Relaxed surfaces of UN3Sr2Br (P-6m2)

Miller indices refer to the conventional cell with roughly a = 4.1 Å, c = 10.1 Å. A slab's termination, or an adsorbate's site, needn't be the most stable one. Unless it was free, the lattice is the bulk crystal's, which may come from another functional.

A (0001) slab (4 Br, 12 N, 8 Sr and 4 U atoms), relaxed in r2SCAN:
28
Lattice="4.1038 0 0 0 7.108 0 0 0 35.571" pbc="T T F"
Br 0 7.058 7.917
Sr 2.052 1.102 9.949
Sr 0 4.82 10.031
N 0 2.418 10.803
N 2.052 5.887 10.887
N 2.052 1.182 12.733
U 0 2.378 12.712
N 0 4.75 12.772
U 2.052 5.923 12.788
N 0 2.369 14.618
N 2.052 5.933 14.688
Sr 2.052 1.205 15.493
Sr 0 4.728 15.519
Br 0 0.004 17.785
Br 2.052 3.558 17.786
Sr 2.052 1.174 20.052
Sr 0 4.759 20.078
N 0 2.379 20.883
N 2.052 5.923 20.953
N 2.052 1.196 22.799
U 0 2.369 22.783
N 0 4.736 22.838
U 2.052 5.932 22.859
N 0 2.333 24.684
N 2.052 5.972 24.768
Sr 2.052 1.265 25.54
Sr 0 4.656 25.622
Br 2.052 3.504 27.654

A (0001) slab (2 Br, 6 N, 4 Sr and 2 U atoms), relaxed in r2SCAN with the first 7 atoms held:
14
Lattice="4.1038 0 0 -2.0519 3.554 0 0 0 33.2906" pbc="T T F"
N 2.052 1.185 12.748
U 0 2.369 12.748
N 0 2.369 14.651
Sr 2.052 1.185 15.505
Br 0 0 17.786
Sr 2.052 1.185 20.066
N 0 2.369 20.92
Br 0 0 7.913
Sr 2.052 1.185 9.728
N 0 2.369 10.915
U 0 2.369 22.824
N 2.052 1.185 22.862
N 0 2.369 24.785
Sr 2.052 1.185 25.489
